Relaxed point defects in ZnSn2O5 (Cmcm)

Each is one defect in a periodic cell, named by the atoms that it adds and removes. Nearby atoms may have rearranged, and its site needn't be the most stable one. Unless it was free, the lattice is the bulk crystal's, which may come from another functional.

F in place of one O atom (FO49Sn20Zn10, charge -1), loosely relaxed in r2SCAN:
80
Lattice="0 0 -10.2799 0 10.3261 0 9.842 5.1631 0" pbc="T T T"
O 6.057 8.312 -9.879
O 7.852 13.55 -9.876
Sn 5.913 3.768 -9.636
Sn 0 8.931 -9.555
Sn 4.056 8.899 -9.604
Sn 8.085 8.909 -9.621
O 3.977 3.126 -9.515
O 2.006 8.338 -9.46
Sn 2.042 3.813 -9.439
O 6.134 5.71 -9.214
O 7.611 10.836 -9.183
O 2.509 5.725 -9.085
O 9.605 5.725 -9.074
O 4.039 10.832 -9.086
F 0.167 4.461 -8.778
Zn 6.049 7.015 -7.781
Zn 7.84 12.113 -7.753
O 1.895 2.74 -7.694
Zn 2.088 7.036 -7.71
O 4.191 8.011 -7.738
Zn 4.04 12.189 -7.682
O 6.039 13.217 -7.711
O 9.624 13.165 -7.715
Zn 9.75 6.988 -7.607
O 7.873 8.015 -7.634
O 1.902 5.622 -6.349
O 9.684 5.641 -6.253
O 5.979 5.721 -6.321
O 4.14 10.842 -6.288
O 7.781 10.892 -6.26
O 1.969 8.316 -6.007
Sn 3.958 8.897 -5.863
O 3.974 3.153 -5.848
Sn 1.959 3.685 -5.845
Sn 5.915 3.786 -5.815
Sn 7.875 8.94 -5.782
Sn 9.822 14.026 -5.829
O 9.821 8.324 -5.712
O 5.921 8.397 -5.602
O 7.84 13.552 -5.533
O 1.976 1.875 -4.774
O 3.879 7.098 -4.7
O 0.029 7.092 -4.62
Sn 1.962 6.519 -4.494
Sn 5.878 6.608 -4.458
Sn 0.012 1.37 -4.404
O 7.88 7.153 -4.418
Sn 3.901 11.704 -4.429
Sn 7.864 11.766 -4.398
O 5.853 12.328 -4.305
O 2.047 4.585 -3.985
O 5.793 4.666 -3.964
O 0.16 9.737 -3.969
O 3.733 9.757 -4
O 7.917 9.822 -3.934
O 5.666 7.576 -2.656
O 0.262 2.269 -2.587
Zn 5.804 3.283 -2.561
O 1.954 7.41 -2.57
Zn 7.754 8.406 -2.593
Zn 3.827 8.48 -2.551
O 3.68 2.283 -2.533
Zn 1.921 3.365 -2.492
Zn 0.061 8.486 -2.504
O 8.012 12.688 -2.549
O 7.79 6.671 -1.467
O 5.507 4.621 -1.183
O 8.048 9.804 -1.24
O 0.234 9.814 -1.095
O 3.812 9.833 -1.145
O 1.768 4.631 -1.03
Sn 5.893 6.562 -0.815
O 5.838 12.325 -0.778
Sn 9.679 6.596 -0.693
Sn 7.853 11.736 -0.718
Sn 2.003 6.585 -0.613
O 3.936 7.214 -0.635
Sn 3.827 11.762 -0.628
O 0.044 7.116 -0.463
O 1.834 2.047 -0.278

F in place of one O atom (FO119Sn48Zn24, charge +1), relaxed in r2SCAN:
192
Lattice="0 10.3261 10.2799 0 10.3261 -10.2799 -11.8104 0 10.2799" pbc="T T T"
Zn -0.001 12.37 -7.599
O -3.944 10.851 -6.299
O -0.005 10.881 -6.336
O -1.964 8.341 -5.783
Sn 0 8.931 -5.841
O 0.001 13.527 -5.747
Sn -1.961 6.576 -4.457
O -0.001 7.163 -4.528
O -1.968 12.318 -4.519
Sn -3.939 11.727 -4.439
Sn 0.001 11.744 -4.448
O -3.914 9.784 -3.967
O -1.959 7.465 -2.568
Zn -3.918 8.432 -2.563
Zn -0.001 8.443 -2.577
O -3.932 12.638 -2.562
Zn -1.966 13.588 -2.56
O -1.918 4.587 -1.153
O -7.86 9.777 -1.163
O -3.928 9.777 -1.16
O -0.007 9.779 -1.166
O -1.981 14.94 -1.165
Sn -1.955 6.545 -0.688
Sn -5.887 6.557 -0.683
Sn -7.865 11.717 -0.68
Sn -3.931 11.721 -0.682
Sn -1.994 16.876 -0.707
O 0 17.452 -0.657
O -3.919 7.122 -0.612
O 0.001 7.133 -0.618
O -5.901 12.298 -0.613
O -1.964 12.301 -0.615
O -3.931 3.155 0.624
O -9.836 8.34 0.6
O -5.889 8.321 0.627
O -1.96 8.312 0.63
O -7.878 13.481 0.624
O -3.934 13.491 0.627
O 0.001 13.492 0.624
O -1.976 18.664 0.607
O 0 3.054 0.692
Sn -1.972 3.727 0.71
Sn -7.855 8.898 0.693
Sn -3.923 8.898 0.698
Sn 0 8.9 0.697
Sn -5.903 14.062 0.696
Sn -1.965 14.067 0.696
Sn 0 19.103 0.666
O -5.888 5.677 1.176
O -1.933 5.667 1.174
O -7.881 10.839 1.18
O -3.924 10.842 1.175
O -5.908 16.004 1.175
O -1.94 16.021 1.16
F -11.807 10.782 1.277
Zn -3.955 1.87 2.58
O -5.903 2.824 2.576
O -1.964 2.842 2.597
Zn -9.818 7.035 2.576
Zn -5.898 7.033 2.574
Zn -1.964 7.035 2.571
O -11.807 8.013 2.558
O -7.878 7.988 2.568
O -3.925 7.987 2.58
O 0 7.992 2.586
Zn -7.858 12.197 2.579
Zn -3.935 12.196 2.572
Zn 0 12.195 2.569
O -9.848 13.168 2.597
O -5.907 13.151 2.576
O -1.965 13.156 2.572
Zn -5.913 17.359 2.573
Zn -1.998 17.362 2.575
O -3.937 18.315 2.568
O -9.864 5.688 3.969
O -5.915 5.685 3.977
O -1.98 5.697 3.986
O -3.938 10.85 3.977
O -0.005 10.84 3.978
O -7.878 10.852 3.981
O -9.844 16.024 3.986
O -5.906 16.011 3.977
O -1.96 16.014 3.968
Sn -1.967 14.072 4.446
O -7.876 3.167 4.525
O -3.946 3.167 4.528
Sn -5.912 3.744 4.459
Sn -1.989 3.763 4.48
O -9.846 8.342 4.502
O -5.906 8.331 4.517
O -1.967 8.339 4.546
Sn -7.872 8.908 4.451
Sn -3.938 8.908 4.455
Sn 0.001 8.903 4.47
O -7.863 13.495 4.527
O -3.932 13.494 4.525
Sn -9.82 14.089 4.48
Sn -5.897 14.071 4.458
O -5.904 18.657 4.521
Sn -3.937 19.234 4.452
Sn -7.874 1.401 5.836
O -5.909 1.981 5.781
Sn -9.849 6.578 5.824
Sn -5.914 6.567 5.833
Sn -1.974 6.582 5.843
O -7.883 7.146 5.752
O -3.945 7.147 5.775
O 0 7.152 5.785
Sn -7.87 11.728 5.84
Sn -3.935 11.729 5.834
O -9.841 12.318 5.761
O -5.9 12.309 5.779
O -1.967 12.311 5.769
Sn -9.837 16.907 5.843
Sn -5.896 16.893 5.833
O -7.865 17.472 5.777
O -3.927 17.471 5.751
O -9.835 4.636 6.301
O -5.914 4.625 6.317
O -1.974 4.64 6.331
O -11.806 9.802 6.292
O -7.879 9.785 6.312
O -3.935 9.79 6.315
O -9.825 14.966 6.331
O -5.883 14.952 6.315
O -1.958 14.961 6.301
O -7.865 20.114 6.317
O -7.897 2.313 7.728
Zn -9.803 3.286 7.684
Zn -5.896 3.271 7.717
O -9.851 7.467 7.713
O -5.923 7.476 7.716
O -1.971 7.5 7.722
Zn -7.886 8.433 7.715
Zn -3.968 8.433 7.708
O -11.809 12.643 7.713
O -7.874 12.639 7.718
O -3.912 12.64 7.727
Zn -9.835 13.589 7.72
Zn -5.905 13.598 7.716
Zn -1.999 13.61 7.685
O -9.838 17.825 7.723
O -5.884 17.8 7.717
Zn -7.835 18.756 7.712
O -9.903 4.587 9.127
O -5.924 4.616 9.119
O -7.895 9.778 9.119
O -3.957 9.778 9.117
O -9.84 14.941 9.116
O -5.897 14.942 9.119
O -0.004 9.827 9.212
Sn -11.809 1.458 9.516
Sn -9.853 6.546 9.591
Sn -5.921 6.558 9.596
Sn -11.809 11.723 9.592
Sn -7.876 11.722 9.597
Sn -3.942 11.718 9.599
Sn -9.816 16.878 9.573
O -9.854 1.921 9.727
O -7.889 7.123 9.667
O -3.95 7.133 9.668
O -1.954 12.248 9.723
O -9.843 12.302 9.663
O -5.906 12.298 9.667
O -7.859 17.458 9.668
O -9.849 8.312 10.91
O -5.921 8.322 10.904
O -7.875 13.491 10.907
Sn -9.838 3.727 10.99
Sn -7.887 8.899 10.977
Sn -3.955 8.899 10.972
Sn -9.844 14.068 10.976
Sn -5.906 14.062 10.976
O -9.859 16.021 11.44
O -9.864 5.668 11.453
O -11.801 10.843 11.451
O -7.872 10.842 11.454
O -3.917 10.839 11.459
Zn -9.847 7.035 12.851
O -7.884 7.987 12.86
Zn -7.875 12.195 12.852
O -9.843 13.156 12.852
O -7.882 10.849 14.258
Sn -7.872 8.907 14.737
Sn -9.841 14.073 14.726
O -9.842 8.339 14.826
O -11.809 13.493 14.797
O -9.841 12.312 16.049
Sn -11.809 11.739 16.095
O -11.803 9.805 16.622
Zn -11.809 8.448 18.005
O -11.807 12.672 17.967

F in place of one O atom (FO49Sn20Zn10, charge +1), loosely relaxed in HSE06:
80
Lattice="0 0 -10.2799 0 10.3261 0 9.842 5.1631 0" pbc="T T T"
O 3.933 3.158 -9.673
O 1.973 8.329 -9.696
O 5.917 8.317 -9.669
O 7.878 13.487 -9.675
O 0.003 3.066 -9.615
Sn 1.975 3.733 -9.586
Sn 5.901 3.736 -9.601
Sn 0.004 8.769 -9.627
Sn 3.948 8.9 -9.602
Sn 7.874 8.894 -9.585
O 1.944 5.678 -9.136
O 5.922 5.672 -9.122
O 3.931 10.835 -9.123
O 7.905 10.839 -9.137
F 0.009 0.459 -9.036
O 1.966 2.868 -7.7
Zn 1.998 7.033 -7.717
Zn 5.89 7.033 -7.714
O 0.014 8.039 -7.725
O 3.932 8.019 -7.719
O 7.884 8.03 -7.699
Zn 3.958 12.196 -7.715
Zn 7.842 12.197 -7.721
O 5.91 13.178 -7.718
Zn 0.004 2.039 -7.616
O 0.002 0.551 -6.337
O 1.975 5.706 -6.302
O 5.906 5.693 -6.303
O 3.944 10.857 -6.303
O 7.877 10.869 -6.303
O 0.004 3.212 -5.756
O 3.947 3.181 -5.763
Sn 1.994 3.777 -5.818
Sn 5.91 3.759 -5.831
O 5.903 8.342 -5.766
O 1.968 8.359 -5.76
Sn 0.004 8.935 -5.831
Sn 3.939 8.923 -5.83
Sn 7.856 8.94 -5.818
O 7.882 13.521 -5.77
Sn 0.003 1.439 -4.482
O 1.973 2.008 -4.536
Sn 1.97 6.604 -4.461
Sn 5.905 6.58 -4.461
O 0.003 7.185 -4.524
O 3.94 7.169 -4.519
O 7.877 7.174 -4.532
Sn 3.944 11.744 -4.461
Sn 7.88 11.766 -4.462
O 5.91 12.33 -4.519
O 5.914 4.646 -3.985
O 1.989 4.67 -3.983
O 0.003 9.835 -3.978
O 3.937 9.811 -3.984
O 7.857 9.832 -3.982
O 0.007 2.341 -2.603
O 3.918 2.301 -2.563
Zn 2.011 3.299 -2.607
Zn 5.903 3.285 -2.583
O 1.966 7.478 -2.566
O 5.927 7.461 -2.564
Zn 3.951 8.449 -2.582
Zn 0.003 8.472 -2.569
Zn 7.837 8.459 -2.604
O 7.882 12.641 -2.567
O 1.941 4.594 -1.156
O 5.899 4.619 -1.162
O 3.959 9.785 -1.163
O 7.906 9.757 -1.156
O 9.837 14.995 -1.069
Sn 0.004 1.462 -0.776
Sn 1.989 6.541 -0.714
Sn 5.908 6.554 -0.689
O 0.002 7.122 -0.657
Sn 3.94 11.719 -0.689
Sn 7.861 11.704 -0.714
O 1.953 1.927 -0.563
O 3.943 7.128 -0.615
O 7.896 7.095 -0.573
O 5.907 12.292 -0.614

F in place of one O atom (FO49Sn20Zn10, atomic moments summing to 0.8 μB), loosely relaxed in HSE06:
80
Lattice="0 0 -10.2799 0 10.3261 0 9.842 5.1631 0" pbc="T T T"
O 1.973 8.371 -9.816
O 3.907 3.171 -9.702
O 0.037 3.078 -9.646
Sn 5.893 3.716 -9.573
Sn 1.974 3.77 -9.603
Sn 0.014 8.788 -9.624
Sn 3.937 8.911 -9.595
Sn 7.883 8.875 -9.556
O 7.891 13.479 -9.569
O 5.902 8.313 -9.545
O 1.943 5.715 -9.15
O 5.851 5.652 -9.098
O 3.793 10.849 -9.128
O 7.975 10.822 -9.116
F 0.111 0.474 -9.032
O 1.971 2.912 -7.691
Zn 1.982 7.025 -7.709
Zn 5.86 7.047 -7.712
O 3.819 8.033 -7.709
O 7.962 8.002 -7.689
O 0.127 8.061 -7.715
Zn 3.905 12.197 -7.714
Zn 7.857 12.204 -7.717
O 5.847 13.14 -7.709
Zn 0.052 2.042 -7.608
O 0.077 0.569 -6.32
O 1.946 5.738 -6.267
O 5.841 5.679 -6.318
O 3.858 10.871 -6.293
O 7.952 10.86 -6.313
O 5.887 8.342 -5.872
O 7.898 13.517 -5.851
Sn 5.905 3.743 -5.849
Sn 1.991 3.806 -5.783
Sn 3.928 8.935 -5.822
Sn 7.86 8.928 -5.839
Sn 0.013 8.953 -5.817
O 0.027 3.229 -5.707
O 3.924 3.199 -5.719
O 1.965 8.404 -5.622
O 7.855 7.154 -4.636
O 5.922 12.308 -4.624
Sn 5.91 6.565 -4.477
Sn 9.833 6.619 -4.465
O 3.965 7.176 -4.494
Sn 3.954 11.755 -4.451
Sn 7.873 11.754 -4.472
O 9.821 12.361 -4.458
O 1.973 2.026 -4.401
Sn 1.971 6.635 -4.425
O 5.971 4.632 -4.001
O 4.028 9.822 -3.975
O 7.785 9.819 -4.001
O 9.764 15.013 -3.962
O 2.017 4.698 -3.948
O 4.044 2.322 -2.563
Zn 2.064 3.296 -2.585
Zn 5.935 3.305 -2.585
O 5.984 7.433 -2.558
O 1.99 7.535 -2.562
O 9.699 7.525 -2.607
Zn 3.987 8.455 -2.575
Zn 7.803 8.482 -2.608
O 7.796 12.615 -2.559
Zn 9.812 13.639 -2.562
O 1.936 4.636 -1.171
O 4.077 9.793 -1.156
O 5.951 4.597 -1.138
O 7.855 9.735 -1.132
O 9.774 15.009 -1.071
Sn 9.831 6.643 -0.793
O 1.959 1.965 -0.738
Sn 5.916 6.535 -0.663
Sn 1.991 6.583 -0.731
Sn 3.948 11.727 -0.693
Sn 7.854 11.686 -0.69
O 9.82 12.306 -0.702
O 3.971 7.137 -0.633
O 5.916 12.253 -0.48
O 7.88 7.059 -0.438

F in place of one O atom (FO49Sn20Zn10, charge -1), relaxed in HSE06:
80
Lattice="0 0 -10.2799 0 10.3261 0 9.842 5.1631 0" pbc="T T T"
O 0.035 3.304 -10
O 1.823 8.345 -9.72
O 7.903 13.357 -9.693
O 3.888 3.108 -9.59
Sn 5.932 3.645 -9.575
Sn 1.974 3.806 -9.648
Sn 3.834 8.869 -9.581
Sn 7.862 8.86 -9.596
O 5.867 8.284 -9.45
F 0.976 1.098 -9.191
O 1.763 5.708 -9.151
O 8.047 10.778 -9.154
Sn 9.718 14.459 -9.223
O 5.83 5.584 -9.071
O 3.845 10.811 -9.124
Zn 8.006 12.142 -7.762
O 1.879 3.022 -7.692
Zn 1.833 7.004 -7.728
Zn 5.702 7.005 -7.718
O 3.725 7.99 -7.693
O 8.155 8.032 -7.735
Zn 3.86 12.203 -7.733
O 5.937 13.107 -7.707
Zn 0.099 1.949 -7.582
O 0.029 7.84 -7.438
O 0.091 0.523 -6.257
O 5.869 5.637 -6.329
O 3.735 10.841 -6.324
O 7.96 10.847 -6.313
O 1.987 5.762 -6.236
O 5.897 8.331 -6.024
Sn 5.896 3.696 -5.867
Sn 7.866 8.906 -5.881
O 3.889 3.164 -5.813
Sn 1.972 3.83 -5.784
Sn 3.928 8.91 -5.843
Sn 9.839 14.061 -5.7
O 0.029 3.216 -5.627
O 7.87 13.549 -5.645
O 1.976 8.441 -5.487
O 5.877 12.229 -4.766
O 7.818 7.117 -4.694
O 4.01 7.158 -4.576
Sn 5.908 6.51 -4.488
Sn 3.94 11.722 -4.491
Sn 7.847 11.738 -4.466
O 1.988 2.022 -4.36
Sn 1.987 6.647 -4.386
Sn 9.832 6.613 -4.427
O 9.824 12.318 -4.361
O 5.825 4.59 -4.008
O 4.156 9.801 -4.01
O 7.736 9.784 -4.037
O 2.039 4.695 -3.944
O 9.768 15.01 -3.877
O 4.14 2.269 -2.605
Zn 5.923 3.301 -2.566
Zn 2.319 3.376 -2.572
O 2.169 7.54 -2.562
O 9.551 7.528 -2.64
Zn 4.015 8.455 -2.594
Zn 7.738 8.492 -2.613
O 7.633 12.58 -2.599
O 5.937 7.381 -2.544
Zn 9.797 13.681 -2.424
O 2.259 4.728 -1.163
O 7.596 9.733 -1.152
O 3.955 9.758 -1.155
O 5.918 4.59 -1.12
O 9.802 12.135 -1.117
O 2.041 2.084 -0.98
O 9.81 15.108 -1.014
Sn 0.045 1.562 -0.841
Sn 1.904 6.646 -0.702
Sn 3.942 11.691 -0.694
Sn 7.876 11.681 -0.717
Sn 5.888 6.521 -0.605
O 3.941 7.127 -0.49
O 5.876 12.217 -0.475
O 7.864 7.035 -0.384

One interstitial H atom (HO30Sn12Zn6), relaxed in r2SCAN with the lattice free:
49
Lattice="-5.9287 -5.1833 0.0129 11.8583 -0.001 0.0065 23.7222 -0.034 10.3379" pbc="T T T"
O 1.993 -2.021 0.581
O 9.885 -2.074 0.694
O 5.956 -2.027 0.657
Sn 0.014 -1.465 0.699
Sn 3.971 -1.535 0.68
Sn 7.923 -1.42 0.718
O 2.046 -4.658 1.196
O 6.201 -4.687 1.164
O -2.452 -4.71 1.255
H 8.427 -4.699 1.33
Zn 5.954 -3.307 2.57
Zn 13.858 -3.322 2.62
O 3.986 -2.354 2.594
O 11.882 -2.356 2.604
O 7.912 -2.338 2.617
Zn 9.913 -3.191 2.656
O 13.86 -4.655 4.032
O 5.921 -4.643 3.988
O 9.952 -4.647 3.982
O 9.908 -1.982 4.531
O 13.866 -1.989 4.528
Sn 11.896 -1.405 4.474
Sn 15.832 -1.411 4.486
Sn 19.776 -1.414 4.504
O 17.8 -1.983 4.584
Sn 9.914 -3.753 5.84
O 11.89 -3.167 5.775
O 15.822 -3.166 5.831
O 19.792 -3.181 5.8
Sn 13.857 -3.76 5.881
Sn 17.803 -3.749 5.851
O 15.803 -0.509 6.345
O 23.771 -0.507 6.326
O 19.784 -0.524 6.358
O 17.799 -2.867 7.75
O 21.817 -2.847 7.726
Zn 15.867 -1.883 7.743
Zn 19.742 -1.896 7.744
Zn 23.754 -1.884 7.697
O 25.67 -2.86 7.787
O 23.643 -0.628 9.174
O 27.788 -0.563 9.237
O 31.65 -0.591 9.189
Sn 17.828 -3.847 9.614
Sn 21.749 -3.771 9.566
Sn 25.703 -3.825 9.651
O 27.708 -3.275 9.727
O 19.789 -3.228 9.651
O 23.707 -3.339 9.883

One interstitial Ni atom (NiO50Sn20Zn10, charge +2, atomic moments summing to 1.9 μB), loosely relaxed in r2SCAN:
81
Lattice="0 0 -10.2799 0 10.3261 0 9.842 5.1631 0" pbc="T T T"
O 1.969 8.334 -9.817
O 0.018 3.138 -9.638
O 3.924 3.139 -9.64
Sn 5.925 3.743 -9.585
Sn 1.971 3.753 -9.611
O 5.875 8.335 -9.573
Sn 0.019 8.883 -9.625
Sn 3.919 8.881 -9.627
Sn 7.857 8.904 -9.584
O 7.906 13.499 -9.572
O 1.969 5.69 -9.146
O 5.808 5.675 -9.108
O 7.973 10.837 -9.107
O 0.393 0.504 -9.048
O 3.551 10.83 -9.049
O 1.974 2.718 -7.718
Zn 1.965 6.985 -7.719
Zn 5.825 7.043 -7.719
Zn 9.615 7.102 -7.72
O 0.136 8.027 -7.716
O 3.8 8.023 -7.718
O 7.856 7.982 -7.717
Ni 1.973 10.951 -7.716
Zn 7.954 12.205 -7.718
Zn 4.167 12.267 -7.72
O 5.927 13.147 -7.717
O 0.391 0.506 -6.388
O 3.552 10.831 -6.388
O 1.97 5.691 -6.29
O 5.811 5.676 -6.328
O 7.973 10.839 -6.327
O 5.874 8.335 -5.863
O 7.906 13.5 -5.861
O 0.018 3.138 -5.798
O 3.924 3.139 -5.797
Sn 5.925 3.743 -5.849
Sn 1.971 3.753 -5.827
Sn 0.019 8.884 -5.808
Sn 3.919 8.881 -5.81
Sn 7.857 8.905 -5.85
O 1.969 8.336 -5.617
O 7.88 7.065 -4.756
O 5.899 12.227 -4.759
Sn 0.004 1.429 -4.457
Sn 5.922 6.544 -4.469
Sn 7.859 11.71 -4.469
Sn 3.935 11.756 -4.457
O 1.969 2.023 -4.375
Sn 1.97 6.576 -4.414
O 3.968 7.159 -4.446
O 9.814 12.325 -4.444
O 1.968 4.632 -3.97
O 5.955 4.596 -4
O 4.062 9.825 -4.009
O 7.824 9.761 -4.001
O 9.718 14.989 -4.006
O 4.096 2.314 -2.578
Zn 1.972 3.277 -2.581
Zn 5.928 3.299 -2.58
O 6.048 7.436 -2.577
O 1.969 7.536 -2.577
O 9.684 7.479 -2.578
Zn 3.974 8.454 -2.581
Zn 7.854 8.466 -2.579
O 7.733 12.597 -2.576
Zn 9.807 13.621 -2.577
O 1.971 4.631 -1.188
O 5.957 4.594 -1.156
O 7.824 9.76 -1.153
O 4.062 9.824 -1.149
O 9.719 14.989 -1.147
O 1.97 2.023 -0.783
Sn 0.004 1.43 -0.699
Sn 5.921 6.543 -0.687
Sn 1.969 6.574 -0.742
O 3.967 7.159 -0.711
Sn 7.859 11.709 -0.685
Sn 3.935 11.755 -0.7
O 9.814 12.324 -0.709
O 7.88 7.064 -0.397
O 5.9 12.226 -0.396

One interstitial Ni atom (NiO50Sn20Zn10, charge +4, atomic moments summing to 1.9 μB), loosely relaxed in r2SCAN:
81
Lattice="0 0 -10.2799 0 10.3261 0 9.842 5.1631 0" pbc="T T T"
O 9.823 8.424 -9.806
O 7.89 13.588 -9.806
O 1.941 8.385 -9.7
O 5.935 8.377 -9.675
Sn 1.918 3.758 -9.561
Sn 5.952 3.754 -9.561
Sn 7.877 8.988 -9.627
Sn 9.838 14.148 -9.631
Sn 3.937 8.942 -9.509
O 3.935 4.035 -9.151
O 9.781 5.771 -9.16
O 3.923 10.945 -9.203
O 7.95 10.936 -9.157
O 2.082 5.788 -9.01
O 5.795 5.784 -9.012
Ni 3.939 5.858 -8.853
O 3.94 7.756 -7.816
O 1.852 2.802 -7.746
Zn 9.833 7.027 -7.682
O 7.995 8.084 -7.736
Zn 3.931 12.172 -7.692
Zn 7.874 12.19 -7.678
O 6.014 13.126 -7.746
O 9.726 13.244 -7.741
Zn 1.619 7.077 -7.598
Zn 6.246 7.09 -7.604
O 3.937 10.707 -6.438
O 1.784 5.649 -6.303
O 6.072 5.649 -6.315
O 9.707 5.718 -6.274
O 8.009 10.879 -6.272
O 3.934 3.097 -5.967
O 1.911 8.292 -5.859
O 5.957 8.295 -5.858
Sn 3.934 8.791 -5.905
Sn 1.97 3.713 -5.841
Sn 5.9 3.713 -5.845
Sn 7.899 8.949 -5.792
Sn 9.814 14.113 -5.796
O 9.828 8.348 -5.671
O 7.886 13.504 -5.685
O 3.935 7.066 -4.735
O 5.876 12.262 -4.655
O 1.995 1.935 -4.649
Sn 3.936 11.665 -4.585
Sn 1.967 6.534 -4.451
Sn 5.902 6.534 -4.461
Sn 0.013 1.471 -4.418
Sn 7.853 11.794 -4.418
O 0.012 7.213 -4.32
O 7.855 7.213 -4.332
O 3.931 9.744 -4.075
O 2.124 4.599 -3.988
O 5.76 4.599 -3.993
O 0.039 9.85 -3.951
O 7.818 9.85 -3.948
Zn 3.943 8.444 -2.697
O 3.941 2.238 -2.65
O 0.145 2.415 -2.565
O 2.181 7.454 -2.59
O 5.705 7.452 -2.591
Zn 7.948 8.501 -2.576
O 7.712 12.738 -2.564
Zn 9.748 13.664 -2.579
Zn 2.055 3.358 -2.536
Zn 5.812 3.358 -2.54
O 3.951 9.605 -1.16
O 0.093 9.878 -1.211
O 7.764 9.877 -1.205
O 1.964 4.701 -1.089
O 5.899 4.694 -1.09
Sn 3.936 11.55 -0.883
O 7.886 7.226 -0.761
O 9.823 12.39 -0.774
Sn 0.049 1.501 -0.731
Sn 1.931 6.66 -0.746
Sn 5.939 6.654 -0.745
Sn 7.818 11.824 -0.728
O 2.111 2.076 -0.546
O 5.76 12.391 -0.524
O 3.937 6.922 -0.206

One interstitial Ni atom (NiO50Sn20Zn10, atomic moments summing to 1.8 μB), loosely relaxed in r2SCAN:
81
Lattice="0 0 -10.2799 0 10.3261 0 9.842 5.1631 0" pbc="T T T"
O 3.937 3.133 -9.686
O 1.957 8.318 -9.653
O 9.838 8.332 -9.676
O 7.878 13.494 -9.673
Sn 1.956 3.694 -9.614
Sn 5.918 3.693 -9.613
O 5.918 8.317 -9.647
Sn 3.937 8.907 -9.554
Sn 7.882 8.921 -9.6
Sn 9.834 14.085 -9.601
O 2.018 5.675 -9.06
O 5.861 5.675 -9.06
O 9.837 5.699 -9.13
O 3.934 10.851 -9.134
O 7.877 10.861 -9.129
Ni 3.94 5.804 -8.894
Zn 0.01 1.892 -7.73
O 1.959 2.837 -7.715
Zn 1.841 7.13 -7.664
Zn 6.034 7.13 -7.664
O 3.935 7.993 -7.697
O 7.909 8.024 -7.706
Zn 3.934 12.223 -7.738
Zn 7.861 12.217 -7.728
O 5.913 13.159 -7.715
O 9.812 13.187 -7.706
O 1.971 5.719 -6.321
O 5.9 5.718 -6.323
O 9.802 5.734 -6.311
O 3.932 10.891 -6.335
O 7.915 10.894 -6.311
Sn 3.937 8.951 -5.851
O 3.937 3.216 -5.786
Sn 1.965 3.774 -5.835
Sn 5.91 3.772 -5.837
O 1.955 8.37 -5.784
O 5.92 8.369 -5.789
Sn 7.886 8.958 -5.821
Sn 9.832 14.123 -5.822
O 9.84 8.378 -5.736
O 7.878 13.539 -5.741
O 3.938 7.191 -4.553
O 1.969 2.015 -4.53
Sn 1.978 6.597 -4.457
Sn 5.897 6.596 -4.459
Sn 9.84 6.614 -4.453
O 0.014 7.189 -4.473
O 7.859 7.187 -4.477
Sn 3.938 11.783 -4.482
Sn 7.877 11.774 -4.454
O 5.906 12.341 -4.533
O 1.995 4.659 -3.972
O 5.887 4.659 -3.974
O 0.022 9.838 -3.97
O 3.941 9.845 -4.004
O 7.849 9.836 -3.969
Zn 3.939 8.481 -2.656
O 3.94 2.327 -2.579
O 0.004 2.356 -2.573
Zn 1.982 3.287 -2.587
Zn 5.903 3.288 -2.587
O 2.051 7.507 -2.556
O 5.823 7.505 -2.557
Zn 7.906 8.459 -2.6
O 7.868 12.679 -2.574
Zn 9.811 13.624 -2.6
O 1.917 4.629 -1.154
O 5.959 4.628 -1.154
O 3.941 9.701 -1.161
O 0.009 9.78 -1.183
O 7.865 9.779 -1.182
Sn 0.005 1.399 -0.719
O 1.972 1.959 -0.652
Sn 1.928 6.578 -0.723
Sn 5.947 6.578 -0.723
Sn 3.937 11.681 -0.733
Sn 7.869 11.725 -0.718
O 7.884 7.133 -0.627
O 5.902 12.284 -0.649
O 9.832 12.295 -0.626
O 3.938 6.923 -0.324

One interstitial Ni atom (NiO50Sn20Zn10, charge +1, atomic moments summing to 1.1 μB), loosely relaxed in r2SCAN:
81
Lattice="0 0 -10.2799 0 10.3261 0 9.842 5.1631 0" pbc="T T T"
O 1.969 8.358 -9.857
O 0.029 3.149 -9.67
O 3.912 3.151 -9.674
Sn 5.915 3.724 -9.576
Sn 1.97 3.799 -9.619
Sn 0.018 8.889 -9.612
Sn 3.921 8.887 -9.618
Sn 7.867 8.887 -9.576
O 5.881 8.324 -9.55
O 7.901 13.486 -9.546
O 1.962 5.737 -9.165
O 0.382 0.501 -9.055
O 5.802 5.66 -9.103
O 3.572 10.828 -9.063
O 7.981 10.824 -9.105
O 1.973 2.906 -7.718
Zn 1.969 7.005 -7.72
Zn 5.824 7.034 -7.718
Zn 9.759 7.151 -7.716
O 0.132 8.001 -7.715
O 3.807 8.002 -7.719
O 7.917 7.966 -7.717
Ni 1.972 10.763 -7.714
Zn 7.951 12.199 -7.72
Zn 4.02 12.317 -7.723
O 5.864 13.128 -7.717
O 0.366 0.503 -6.372
O 3.561 10.831 -6.379
O 1.974 5.74 -6.272
O 5.799 5.662 -6.33
O 7.979 10.827 -6.334
Sn 5.913 3.724 -5.858
O 5.88 8.324 -5.887
Sn 7.866 8.89 -5.86
O 7.9 13.488 -5.883
O 0.028 3.151 -5.764
O 3.91 3.152 -5.761
Sn 1.969 3.8 -5.818
Sn 0.019 8.888 -5.817
Sn 3.922 8.891 -5.822
O 1.971 8.361 -5.577
O 7.879 7.057 -4.759
O 5.9 12.216 -4.766
Sn 0.008 1.421 -4.46
Sn 5.925 6.532 -4.474
Sn 7.854 11.698 -4.478
Sn 3.929 11.751 -4.463
Sn 1.97 6.6 -4.401
O 3.98 7.165 -4.436
O 9.803 12.323 -4.444
O 1.969 2.022 -4.344
O 5.968 4.583 -4.005
O 1.968 4.654 -3.954
O 7.813 9.75 -4.008
O 4.095 9.821 -4.009
O 9.691 14.98 -4
O 4.112 2.305 -2.578
Zn 1.97 3.27 -2.58
Zn 5.927 3.29 -2.578
O 6.059 7.42 -2.576
O 9.669 7.467 -2.577
O 1.97 7.566 -2.577
Zn 4.011 8.456 -2.583
Zn 7.858 8.457 -2.581
O 7.723 12.58 -2.578
Zn 9.774 13.619 -2.574
O 1.969 4.651 -1.203
O 7.816 9.745 -1.15
O 4.091 9.816 -1.154
O 5.971 4.582 -1.149
O 9.686 14.982 -1.146
O 1.97 2.022 -0.814
Sn 1.969 6.598 -0.755
Sn 0.011 1.422 -0.693
Sn 5.927 6.531 -0.679
O 3.979 7.159 -0.713
Sn 3.93 11.748 -0.696
Sn 7.855 11.694 -0.68
O 9.801 12.326 -0.718
O 7.881 7.053 -0.391
O 5.902 12.217 -0.394
